Relaxed crystal structures

Sr2AuSb (Fm-3m), relaxed in PBE:
{"group": "Fm-3m", "cell": {"a": 7.919}, "sites": [["Sb", "4a", 0, 0, 0], ["Sr", "8c", 0.25, 0.25, 0.25], ["Au", "4b", 0.5, 0.5, 0.5]]}

YbAu2In (Fm-3m), relaxed in PBE:
{"group": "Fm-3m", "cell": {"a": 7.027}, "sites": [["Yb", "4a", 0, 0, 0], ["Au", "8c", 0.25, 0.25, 0.25], ["In", "4b", 0.5, 0.5, 0.5]]}

Yb2AuSb (Fm-3m), no spin, relaxed in PBE:
{"group": "Fm-3m", "cell": {"a": 7.433}, "sites": [["Sb", "4a", 0, 0, 0], ["Yb", "8c", 0.25, 0.25, 0.25], ["Au", "4b", 0.5, 0.5, 0.5]]}
